Relaxed structures from a DFT study of these cases:
- (benzene)(1,3-cyclohexadiene)ruthenium adsorbed on a full inhibitor layer of acetylacetone (enol) (bound by Hacac → C5H7O2* + ½ H2; 3.4 per nm²) on bare TiN(100)
- the reaction [C5H7O2]* + Ru(C6H6)(chd) → [C5H7O2]Ru(C6H6)* + chd (Ru(C6H6)(chd) = (benzene)(1,3-cyclohexadiene)ruthenium) at a full inhibitor layer of acetylacetone (enol) (bound by Hacac → C5H7O2* + ½ H2; 3.4 per nm²) on bare TiN(100)
- the reaction Ru(C6H6)(chd) → Ru(chd)* + C6H6* (Ru(C6H6)(chd) = (benzene)(1,3-cyclohexadiene)ruthenium) at a full inhibitor layer of acetylacetone (enol) (bound by Hacac → C5H7O2* + ½ H2; 3.4 per nm²) on bare TiN(100)
- (benzene)(1,3-cyclohexadiene)ruthenium adsorbed on a full inhibitor layer of acetylacetone (enol) (bound by Hacac → C5H7O2* + ½ H2; 3.4 per nm²), less one molecule per cell, on bare TiN(100)
- the reaction Ru(C6H6)(chd) → Ru(chd)* + C6H6* (Ru(C6H6)(chd) = (benzene)(1,3-cyclohexadiene)ruthenium) at a full inhibitor layer of acetylacetone (enol) (bound by Hacac → C5H7O2* + ½ H2; 3.4 per nm²), less one molecule per cell, on bare TiN(100)
- the reaction [C5H7O2]* + Ru(C6H6)(chd) → [C5H7O2]Ru(C6H6)* + chd (Ru(C6H6)(chd) = (benzene)(1,3-cyclohexadiene)ruthenium) at a full inhibitor layer of acetylacetone (enol) (bound by Hacac → C5H7O2* + ½ H2; 3.4 per nm²), less one molecule per cell, on bare TiN(100)

They can include metastable forms and reference structures, such as a clean host or a free molecule. Learned potentials proposed many of the starting structures, and made any amorphous part.

A slab (C42H56N80O12RuTi80), relaxed in r2SCAN+rVV10 with the first 80 atoms held:
271
Lattice="13.3585 0 0 0 13.3585 0 0 0 30" pbc="T T F"
N 0 0 6
N 6.679 0 6
Ti 4.676 0.668 6
Ti 11.355 0.668 6
N 2.672 1.336 6
N 9.351 1.336 6
Ti 0.668 2.004 6
Ti 7.347 2.004 6
N 5.343 2.672 6
N 12.023 2.672 6
Ti 3.34 3.34 6
Ti 10.019 3.34 6
N 1.336 4.008 6
N 8.015 4.008 6
Ti 6.011 4.676 6
Ti 12.691 4.676 6
N 4.008 5.343 6
N 10.687 5.343 6
Ti 2.004 6.011 6
Ti 8.683 6.011 6
N 0 6.679 6
N 6.679 6.679 6
Ti 4.676 7.347 6
Ti 11.355 7.347 6
N 2.672 8.015 6
N 9.351 8.015 6
Ti 0.668 8.683 6
Ti 7.347 8.683 6
N 5.343 9.351 6
N 12.023 9.351 6
Ti 3.34 10.019 6
Ti 10.019 10.019 6
N 1.336 10.687 6
N 8.015 10.687 6
Ti 6.011 11.355 6
Ti 12.691 11.355 6
N 4.008 12.023 6
N 10.687 12.023 6
Ti 2.004 12.691 6
Ti 8.683 12.691 6
Ti 0 0 8.112
Ti 6.679 0 8.112
N 4.676 0.668 8.112
N 11.355 0.668 8.112
Ti 2.672 1.336 8.112
Ti 9.351 1.336 8.112
N 0.668 2.004 8.112
N 7.347 2.004 8.112
Ti 5.343 2.672 8.112
Ti 12.023 2.672 8.112
N 3.34 3.34 8.112
N 10.019 3.34 8.112
Ti 1.336 4.008 8.112
Ti 8.015 4.008 8.112
N 6.011 4.676 8.112
N 12.691 4.676 8.112
Ti 4.008 5.343 8.112
Ti 10.687 5.343 8.112
N 2.004 6.011 8.112
N 8.683 6.011 8.112
Ti 0 6.679 8.112
Ti 6.679 6.679 8.112
N 4.676 7.347 8.112
N 11.355 7.347 8.112
Ti 2.672 8.015 8.112
Ti 9.351 8.015 8.112
N 0.668 8.683 8.112
N 7.347 8.683 8.112
Ti 5.343 9.351 8.112
Ti 12.023 9.351 8.112
N 3.34 10.019 8.112
N 10.019 10.019 8.112
Ti 1.336 10.687 8.112
Ti 8.015 10.687 8.112
N 6.011 11.355 8.112
N 12.691 11.355 8.112
Ti 4.008 12.023 8.112
Ti 10.687 12.023 8.112
N 2.004 12.691 8.112
N 8.683 12.691 8.112
N 0 0.003 10.241
N 6.678 0.003 10.24
Ti 4.642 0.658 10.216
Ti 11.322 0.658 10.215
Ti 0.699 2.008 10.233
Ti 7.378 2.01 10.232
N 5.344 2.672 10.237
N 12.023 2.672 10.236
Ti 3.307 3.339 10.23
Ti 9.987 3.339 10.229
Ti 6.047 4.686 10.222
Ti 12.726 4.685 10.223
N 4.009 5.341 10.242
N 10.688 5.342 10.241
Ti 1.981 6.019 10.23
Ti 8.661 6.019 10.229
Ti 4.669 7.352 10.232
Ti 11.349 7.353 10.232
Ti 0.694 8.665 10.225
Ti 7.373 8.666 10.223
N 5.342 9.351 10.241
N 12.022 9.351 10.241
Ti 3.311 10.033 10.223
Ti 9.991 10.033 10.221
Ti 12.696 11.35 10.231
Ti 6.014 11.35 10.23
Ti 2.026 12.681 10.226
Ti 8.705 12.681 10.223
N 2.672 1.333 10.261
N 9.351 1.333 10.259
N 1.335 4.01 10.27
N 8.015 4.011 10.27
N 6.672 6.685 10.26
N 13.351 6.684 10.262
N 2.677 8.015 10.263
N 9.356 8.015 10.262
N 1.329 10.686 10.262
N 8.008 10.687 10.26
N 4.015 12.017 10.258
N 10.695 12.016 10.254
Ti 5.35 2.671 12.208
Ti 12.028 2.67 12.208
Ti 4.007 5.352 12.218
Ti 10.686 5.353 12.218
Ti 5.342 9.352 12.22
Ti 12.021 9.353 12.221
Ti 0.003 13.35 12.221
Ti 6.682 13.351 12.219
N 4.702 0.672 12.305
N 11.381 0.669 12.302
N 3.355 3.346 12.342
N 10.034 3.345 12.341
N 5.988 4.67 12.327
N 12.666 4.67 12.327
N 2.017 6.007 12.31
N 8.697 6.009 12.308
N 4.672 7.348 12.325
N 11.35 7.349 12.326
N 0.654 8.691 12.3
N 7.332 8.693 12.296
N 3.351 10.015 12.293
N 10.029 10.016 12.287
N 6.014 11.358 12.324
N 12.695 11.357 12.325
N 1.99 12.694 12.305
N 8.668 12.695 12.301
Ti 2.666 1.341 12.392
Ti 9.344 1.34 12.387
N 0.652 1.991 12.364
N 7.332 1.992 12.365
Ti 1.333 4.012 12.43
Ti 8.014 4.012 12.429
Ti 0.002 6.676 12.413
Ti 6.683 6.677 12.407
Ti 2.67 8.02 12.429
Ti 9.349 8.025 12.429
Ti 1.329 10.683 12.425
Ti 8.006 10.686 12.419
Ti 4.001 12.029 12.396
Ti 10.678 12.028 12.385
O 9.635 1.146 14.374
O 2.95 1.165 14.379
O 1.208 4.085 14.423
O 7.897 4.098 14.424
O 6.644 6.707 14.368
O 13.311 6.705 14.376
O 2.667 8.053 14.379
O 9.336 8.089 14.374
O 1.396 10.663 14.375
O 8.063 10.687 14.368
O 4.108 11.925 14.393
O 10.788 11.884 14.385
H 11.832 3.134 14.787
H 5.12 3.138 14.857
C 10.635 1.379 15.127
C 3.911 1.396 15.179
H 3.425 3.486 15.194
H 10.145 3.466 15.184
C 10.985 2.811 15.41
C 11.318 12.355 15.435
C 4.254 2.832 15.461
C 4.613 12.378 15.465
C 0.685 4.083 15.583
C 7.364 4.09 15.579
C 6.43 6.424 15.583
C 13.113 6.418 15.594
C 2.589 8.244 15.632
C 9.258 8.281 15.626
C 1.737 10.614 15.597
C 8.409 10.649 15.588
C 11.403 0.37 15.725
C 4.655 0.384 15.802
H 0.732 1.954 15.76
H 7.493 1.964 15.759
H 5.221 8.149 15.946
H 5.861 10.705 15.908
H 12.543 10.681 15.941
H 0.817 12.514 15.938
H 3.628 6.416 16.039
H 10.293 6.455 16.027
H 11.918 8.152 15.965
H 7.459 12.531 15.954
C 6.66 5.159 16.15
C 13.356 5.157 16.161
C 2.23 9.463 16.23
C 8.901 9.5 16.225
H 9.174 12.512 16.287
C 0.874 2.829 16.398
C 7.575 2.844 16.4
H 11.318 2.94 16.441
C 5.138 11.346 16.417
C 11.819 11.344 16.42
C 1.572 11.877 16.398
C 8.259 11.923 16.374
H 2.504 12.447 16.398
H 12.066 0.666 16.529
H 4.558 2.986 16.497
C 2.88 7.057 16.507
C 9.548 7.096 16.5
C 12.667 7.547 16.478
C 5.989 7.564 16.454
H 5.28 0.669 16.641
H 1.973 6.456 16.615
H 8.642 6.496 16.613
H 6.843 8.232 16.602
H 0.166 8.201 16.661
H 4.303 10.701 16.703
H 10.972 10.717 16.71
H 1.901 2.779 16.771
H 8.586 2.845 16.82
H 6.873 2.78 17.232
H 6.338 5.029 17.177
H 13.059 5.034 17.196
H 0.198 2.794 17.253
H 2.326 9.512 17.309
H 8.999 9.549 17.304
H 5.585 11.78 17.309
H 12.256 11.798 17.307
H 5.629 7.233 17.427
H 12.28 7.196 17.433
H 1.309 11.667 17.436
H 8.077 11.733 17.433
H 3.209 7.353 17.503
H 9.882 7.384 17.496
H 10.746 4.615 17.641
H 9.8 0.922 17.809
H 8.344 4.749 18.512
C 10.53 4.725 18.697
H 12.102 1.109 18.764
C 9.93 1.113 18.867
C 9.194 4.807 19.182
H 7.805 1.186 19.306
C 11.238 1.198 19.411
H 12.532 4.425 19.424
C 8.806 1.242 19.717
C 11.52 4.683 19.734
Ru 10.125 3.054 19.952
C 9.096 4.836 20.609
H 11.808 6.643 20.581
C 11.417 1.46 20.792
C 11.443 5.655 20.895
H 8.098 4.704 21.023
C 8.994 1.545 21.084
H 12.418 1.583 21.187
C 10.003 5.744 21.416
H 9.633 6.777 21.37
C 10.303 1.636 21.64
H 8.134 1.732 21.714
H 12.118 5.319 21.687
H 9.957 5.451 22.468
H 10.44 1.869 22.687

A slab (C42H56N80O12RuTi80), relaxed in r2SCAN+rVV10 with the first 80 atoms held:
271
Lattice="13.3585 0 0 0 13.3585 0 0 0 30" pbc="T T F"
N 0 0 6
N 6.679 0 6
Ti 4.676 0.668 6
Ti 11.355 0.668 6
N 2.672 1.336 6
N 9.351 1.336 6
Ti 0.668 2.004 6
Ti 7.347 2.004 6
N 5.343 2.672 6
N 12.023 2.672 6
Ti 3.34 3.34 6
Ti 10.019 3.34 6
N 1.336 4.008 6
N 8.015 4.008 6
Ti 6.011 4.676 6
Ti 12.691 4.676 6
N 4.008 5.343 6
N 10.687 5.343 6
Ti 2.004 6.011 6
Ti 8.683 6.011 6
N 0 6.679 6
N 6.679 6.679 6
Ti 4.676 7.347 6
Ti 11.355 7.347 6
N 2.672 8.015 6
N 9.351 8.015 6
Ti 0.668 8.683 6
Ti 7.347 8.683 6
N 5.343 9.351 6
N 12.023 9.351 6
Ti 3.34 10.019 6
Ti 10.019 10.019 6
N 1.336 10.687 6
N 8.015 10.687 6
Ti 6.011 11.355 6
Ti 12.691 11.355 6
N 4.008 12.023 6
N 10.687 12.023 6
Ti 2.004 12.691 6
Ti 8.683 12.691 6
Ti 0 0 8.112
Ti 6.679 0 8.112
N 4.676 0.668 8.112
N 11.355 0.668 8.112
Ti 2.672 1.336 8.112
Ti 9.351 1.336 8.112
N 0.668 2.004 8.112
N 7.347 2.004 8.112
Ti 5.343 2.672 8.112
Ti 12.023 2.672 8.112
N 3.34 3.34 8.112
N 10.019 3.34 8.112
Ti 1.336 4.008 8.112
Ti 8.015 4.008 8.112
N 6.011 4.676 8.112
N 12.691 4.676 8.112
Ti 4.008 5.343 8.112
Ti 10.687 5.343 8.112
N 2.004 6.011 8.112
N 8.683 6.011 8.112
Ti 0 6.679 8.112
Ti 6.679 6.679 8.112
N 4.676 7.347 8.112
N 11.355 7.347 8.112
Ti 2.672 8.015 8.112
Ti 9.351 8.015 8.112
N 0.668 8.683 8.112
N 7.347 8.683 8.112
Ti 5.343 9.351 8.112
Ti 12.023 9.351 8.112
N 3.34 10.019 8.112
N 10.019 10.019 8.112
Ti 1.336 10.687 8.112
Ti 8.015 10.687 8.112
N 6.011 11.355 8.112
N 12.691 11.355 8.112
Ti 4.008 12.023 8.112
Ti 10.687 12.023 8.112
N 2.004 12.691 8.112
N 8.683 12.691 8.112
N 0 0.003 10.24
N 6.678 0.003 10.24
Ti 4.64 0.657 10.216
Ti 11.32 0.657 10.215
Ti 0.7 2.009 10.232
Ti 7.379 2.01 10.232
N 5.344 2.672 10.237
N 12.024 2.672 10.235
Ti 3.306 3.338 10.23
Ti 9.986 3.338 10.23
Ti 6.048 4.686 10.221
Ti 12.727 4.686 10.222
N 4.008 5.341 10.242
N 10.688 5.341 10.242
Ti 1.981 6.019 10.23
Ti 8.66 6.02 10.229
Ti 4.669 7.352 10.232
Ti 11.349 7.352 10.232
Ti 0.695 8.665 10.225
Ti 7.374 8.666 10.224
N 5.342 9.351 10.241
N 12.022 9.351 10.241
Ti 3.31 10.033 10.224
Ti 9.99 10.033 10.222
Ti 12.695 11.35 10.231
Ti 6.014 11.35 10.229
Ti 2.026 12.68 10.225
Ti 8.705 12.68 10.224
N 2.672 1.333 10.262
N 9.351 1.332 10.26
N 1.335 4.011 10.27
N 8.015 4.011 10.269
N 6.672 6.685 10.26
N 13.351 6.685 10.261
N 2.677 8.015 10.263
N 9.356 8.015 10.263
N 1.329 10.686 10.261
N 8.008 10.687 10.259
N 4.014 12.016 10.258
N 10.694 12.016 10.255
Ti 5.35 2.671 12.207
Ti 12.028 2.669 12.206
Ti 4.008 5.351 12.218
Ti 10.687 5.352 12.217
Ti 5.341 9.352 12.22
Ti 12.021 9.352 12.22
Ti 0.003 13.351 12.219
Ti 6.681 13.352 12.219
N 4.702 0.672 12.307
N 11.381 0.67 12.305
N 3.355 3.346 12.344
N 10.034 3.345 12.342
N 5.987 4.67 12.327
N 12.666 4.669 12.326
N 2.017 6.007 12.311
N 8.697 6.01 12.31
N 4.671 7.348 12.326
N 11.35 7.349 12.328
N 0.653 8.691 12.299
N 7.332 8.692 12.297
N 3.351 10.015 12.294
N 10.029 10.015 12.289
N 6.013 11.357 12.324
N 12.694 11.357 12.325
N 1.989 12.694 12.305
N 8.668 12.694 12.302
Ti 2.667 1.341 12.393
Ti 9.344 1.34 12.388
N 0.651 1.991 12.364
N 7.331 1.992 12.365
Ti 1.333 4.012 12.428
Ti 8.015 4.013 12.426
Ti 0.003 6.677 12.409
Ti 6.683 6.678 12.406
Ti 2.671 8.021 12.43
Ti 9.349 8.024 12.431
Ti 1.328 10.683 12.422
Ti 8.005 10.686 12.418
Ti 4.001 12.028 12.397
Ti 10.679 12.028 12.389
O 9.627 1.141 14.377
O 2.941 1.162 14.38
O 1.201 4.085 14.425
O 7.893 4.103 14.422
O 6.638 6.711 14.369
O 13.313 6.705 14.373
O 2.662 8.058 14.382
O 9.331 8.083 14.381
O 1.387 10.665 14.371
O 8.055 10.682 14.366
O 4.102 11.923 14.394
O 10.784 11.887 14.389
H 11.796 3.126 14.778
H 5.093 3.137 14.881
C 10.613 1.371 15.149
C 3.892 1.389 15.194
H 3.399 3.476 15.224
H 10.123 3.458 15.218
C 10.968 2.803 15.425
C 4.23 2.824 15.486
C 11.293 12.347 15.455
C 4.591 12.369 15.476
C 0.656 4.073 15.574
C 7.348 4.088 15.571
C 6.411 6.42 15.579
C 13.087 6.41 15.582
C 2.561 8.242 15.634
C 9.231 8.271 15.632
C 1.711 10.613 15.598
C 8.385 10.64 15.591
H 0.681 1.944 15.746
H 7.496 1.961 15.74
C 4.629 0.373 15.82
C 11.365 0.36 15.762
H 5.182 8.129 15.946
H 11.871 8.129 15.948
H 5.831 10.691 15.926
H 3.589 6.408 16.045
H 10.243 6.431 16.032
H 12.515 10.669 15.954
H 0.761 12.495 15.951
H 7.401 12.501 15.974
C 13.311 5.142 16.144
C 6.634 5.152 16.141
C 2.193 9.458 16.233
C 8.866 9.488 16.23
H 9.125 12.527 16.244
C 0.836 2.816 16.386
C 7.552 2.839 16.388
H 11.331 2.933 16.444
C 5.103 11.332 16.429
C 11.786 11.327 16.434
C 1.541 11.877 16.396
C 8.229 11.915 16.373
H 2.46 12.466 16.362
H 4.535 2.972 16.523
C 2.841 7.052 16.509
C 9.514 7.086 16.51
C 12.63 7.537 16.462
C 5.958 7.552 16.453
H 12.012 0.651 16.581
H 1.931 6.454 16.61
H 8.602 6.498 16.643
H 0.122 8.203 16.633
H 6.803 8.231 16.598
H 5.243 0.653 16.669
H 4.263 10.687 16.701
H 10.937 10.695 16.71
H 1.864 2.754 16.751
H 8.553 2.851 16.833
H 0.164 2.782 17.244
H 6.827 2.763 17.199
H 6.306 5.017 17.164
H 12.985 5.011 17.169
H 2.274 9.502 17.313
H 8.952 9.535 17.31
H 5.541 11.761 17.328
H 12.215 11.772 17.329
H 5.603 7.216 17.425
H 12.252 7.19 17.423
H 1.31 11.67 17.442
H 8.087 11.733 17.439
H 3.165 7.344 17.508
H 9.867 7.376 17.499
H 10.553 4.561 17.627
H 9.699 0.916 17.831
H 8.243 4.592 18.608
C 10.38 4.69 18.689
H 11.954 0.855 18.912
C 9.795 1.092 18.896
H 7.702 1.54 19.185
H 12.478 4.524 19.34
C 9.079 4.764 19.282
C 11.072 1.064 19.506
C 11.445 4.679 19.635
C 8.665 1.433 19.669
Ru 10.154 3.028 20.004
H 8.683 6.767 19.959
C 8.807 5.763 20.389
C 11.198 1.289 20.901
H 7.855 5.517 20.867
C 11.007 4.74 20.998
C 8.777 1.661 21.072
H 12.175 1.283 21.366
C 9.948 5.741 21.414
H 10.398 6.738 21.523
C 10.047 1.577 21.678
H 7.905 1.92 21.657
H 11.765 4.539 21.753
H 9.571 5.468 22.403
H 10.155 1.797 22.733

A slab (C37H49N80O10RuTi80), relaxed in r2SCAN+rVV10 with the first 80 atoms held:
257
Lattice="13.3585 0 0 0 13.3585 0 0 0 30" pbc="T T F"
N 0 0 6
N 6.679 0 6
Ti 4.676 0.668 6
Ti 11.355 0.668 6
N 2.672 1.336 6
N 9.351 1.336 6
Ti 0.668 2.004 6
Ti 7.347 2.004 6
N 5.343 2.672 6
N 12.023 2.672 6
Ti 3.34 3.34 6
Ti 10.019 3.34 6
N 1.336 4.008 6
N 8.015 4.008 6
Ti 6.011 4.676 6
Ti 12.691 4.676 6
N 4.008 5.343 6
N 10.687 5.343 6
Ti 2.004 6.011 6
Ti 8.683 6.011 6
N 0 6.679 6
N 6.679 6.679 6
Ti 4.676 7.347 6
Ti 11.355 7.347 6
N 2.672 8.015 6
N 9.351 8.015 6
Ti 0.668 8.683 6
Ti 7.347 8.683 6
N 5.343 9.351 6
N 12.023 9.351 6
Ti 3.34 10.019 6
Ti 10.019 10.019 6
N 1.336 10.687 6
N 8.015 10.687 6
Ti 6.011 11.355 6
Ti 12.691 11.355 6
N 4.008 12.023 6
N 10.687 12.023 6
Ti 2.004 12.691 6
Ti 8.683 12.691 6
Ti 0 0 8.112
Ti 6.679 0 8.112
N 4.676 0.668 8.112
N 11.355 0.668 8.112
Ti 2.672 1.336 8.112
Ti 9.351 1.336 8.112
N 0.668 2.004 8.112
N 7.347 2.004 8.112
Ti 5.343 2.672 8.112
Ti 12.023 2.672 8.112
N 3.34 3.34 8.112
N 10.019 3.34 8.112
Ti 1.336 4.008 8.112
Ti 8.015 4.008 8.112
N 6.011 4.676 8.112
N 12.691 4.676 8.112
Ti 4.008 5.343 8.112
Ti 10.687 5.343 8.112
N 2.004 6.011 8.112
N 8.683 6.011 8.112
Ti 0 6.679 8.112
Ti 6.679 6.679 8.112
N 4.676 7.347 8.112
N 11.355 7.347 8.112
Ti 2.672 8.015 8.112
Ti 9.351 8.015 8.112
N 0.668 8.683 8.112
N 7.347 8.683 8.112
Ti 5.343 9.351 8.112
Ti 12.023 9.351 8.112
N 3.34 10.019 8.112
N 10.019 10.019 8.112
Ti 1.336 10.687 8.112
Ti 8.015 10.687 8.112
N 6.011 11.355 8.112
N 12.691 11.355 8.112
Ti 4.008 12.023 8.112
Ti 10.687 12.023 8.112
N 2.004 12.691 8.112
N 8.683 12.691 8.112
N 0 0.002 10.244
N 6.678 0.005 10.242
Ti 4.641 0.664 10.22
Ti 11.32 0.652 10.226
Ti 0.7 2.004 10.23
Ti 7.376 2.01 10.231
N 5.342 2.676 10.239
N 12.022 2.669 10.238
Ti 3.31 3.335 10.236
Ti 9.99 3.33 10.231
Ti 6.043 4.694 10.225
Ti 12.723 4.682 10.217
N 4.007 5.341 10.246
N 10.688 5.338 10.24
Ti 1.98 6.022 10.23
Ti 8.656 5.999 10.215
Ti 4.673 7.35 10.233
Ti 11.378 7.341 10.223
N 9.359 8.014 10.235
Ti 0.692 8.674 10.227
Ti 7.342 8.655 10.207
N 12.03 9.35 10.238
N 5.339 9.351 10.238
Ti 3.32 10.028 10.225
Ti 10.026 10.047 10.208
N 8.01 10.689 10.237
Ti 5.99 11.36 10.222
Ti 12.696 11.351 10.231
Ti 2.029 12.682 10.229
Ti 8.712 12.706 10.22
N 2.671 1.334 10.271
N 9.351 1.338 10.27
N 1.336 4.01 10.264
N 8.013 4.006 10.259
N -0.001 6.684 10.261
N 6.672 6.681 10.26
N 2.678 8.015 10.266
N 1.332 10.687 10.265
N 4.009 12.019 10.258
N 10.695 12.021 10.259
Ti 5.339 2.676 12.212
Ti 12.012 2.67 12.209
Ti 10.684 5.349 12.22
Ti 4.006 5.358 12.227
Ti 9.35 8.017 12.21
Ti 5.353 9.346 12.223
Ti 12.019 9.352 12.222
Ti 8.02 10.683 12.211
Ti 13.356 13.347 12.221
Ti 6.678 13.353 12.217
N 4.7 0.676 12.323
N 11.377 0.67 12.334
N 0.651 1.996 12.34
N 7.328 1.995 12.341
N 5.986 4.675 12.324
N 12.664 4.671 12.303
N 2.018 6.007 12.318
N 8.708 6.024 12.32
N 4.681 7.346 12.341
N 0.656 8.684 12.3
N 7.36 8.703 12.334
N 3.356 10.011 12.296
N 10.013 9.995 12.338
N 12.689 11.352 12.331
N 1.987 12.695 12.306
N 8.661 12.68 12.325
Ti 2.674 1.328 12.437
Ti 9.353 1.327 12.436
N 3.353 3.353 12.367
N 10.037 3.353 12.358
Ti 1.34 3.998 12.391
Ti 8.023 4.003 12.39
Ti 0.013 6.677 12.395
Ti 6.701 6.678 12.412
N 11.333 7.352 12.351
Ti 2.681 8.026 12.431
Ti 1.339 10.682 12.429
N 6.037 11.345 12.352
Ti 4.002 12.019 12.401
Ti 10.68 12.021 12.416
O 4.007 12.043 14.34
O 2.787 1.264 14.432
O 9.467 1.275 14.42
O 1.032 4.123 14.402
O 7.78 4.165 14.372
O 13.264 6.726 14.402
O 6.756 6.812 14.422
O 2.636 8.082 14.381
O 1.335 10.636 14.375
O 10.616 11.968 14.381
H 12.165 2.143 14.847
H 5.497 2.422 14.819
H 0.513 1.787 15.156
H 7.127 1.874 15.214
C 0.038 3.883 15.153
C 6.868 4.006 15.238
C 13.047 2.442 15.432
C 12.597 6.239 15.366
H 11.1 7.745 15.438
C 6.365 2.61 15.47
C 3.278 1.241 15.606
C 9.823 1.183 15.637
C 6.386 6.418 15.57
C 2.267 8.098 15.597
C 1.312 10.422 15.626
C 10.555 12.143 15.636
C 4.264 12.294 15.553
C 12.591 4.884 15.724
H 5.792 10.833 15.75
H 3.275 3.367 15.823
H 9.884 3.306 15.86
H 1.862 6.046 15.912
C 6.311 5.072 15.96
H 13.322 12.033 16.017
C 11.762 7.222 16.136
H 5.232 8.148 16.056
H 11.657 10.368 16.104
C 3.962 0.156 16.176
H 3.524 6.49 16.226
C 1.695 9.213 16.231
C 10.281 0.01 16.254
C 4.918 11.178 16.313
C 3.079 2.484 16.436
C 2.492 6.822 16.357
H 9.925 10.246 16.361
H 4.219 10.337 16.361
H 12.76 2.292 16.475
C 9.682 2.428 16.475
H 5.997 2.464 16.486
H 11.888 4.576 16.487
C 5.984 7.508 16.525
C 10.786 10.914 16.473
C 0.846 11.575 16.471
H 1.628 12.341 16.484
H 12.429 7.977 16.563
H 6.858 8.137 16.722
H 8.654 2.523 16.836
H 2.037 2.557 16.758
H 5.751 4.84 16.859
H 11.174 6.76 16.927
H 6.643 0.021 17.016
H 4.27 0.26 17.21
H 10.393 0.047 17.331
H 10.337 2.405 17.346
H 3.713 2.49 17.323
H 1.541 9.137 17.3
H 5.21 11.458 17.324
H 2.266 6.916 17.419
H 5.604 7.126 17.472
H 10.913 11.144 17.531
H 7.682 11.172 17.511
H 0.627 11.283 17.498
C 7.205 13.237 17.931
C 7.789 11.99 18.21
H 3.259 11.791 18.472
H 6.797 1.875 18.687
C 7.297 0.934 18.878
H 4.464 9.876 18.926
C 8.483 11.798 19.438
C 3.484 11.716 19.539
H 3.971 0.512 19.603
H 8.888 10.823 19.678
C 4.224 10.411 19.85
Ru 6.462 12.527 19.921
C 4.319 12.908 19.973
C 8.026 0.756 20.079
H 2.514 11.747 20.053
H 3.593 9.732 20.44
C 8.634 12.866 20.353
C 5.508 10.702 20.601
H 8.094 1.564 20.796
H 6.153 9.839 20.751
H 9.164 12.711 21.284
C 4.886 12.912 21.289
C 5.531 11.69 21.638
H 4.917 0.422 21.939
H 6.084 11.581 22.564
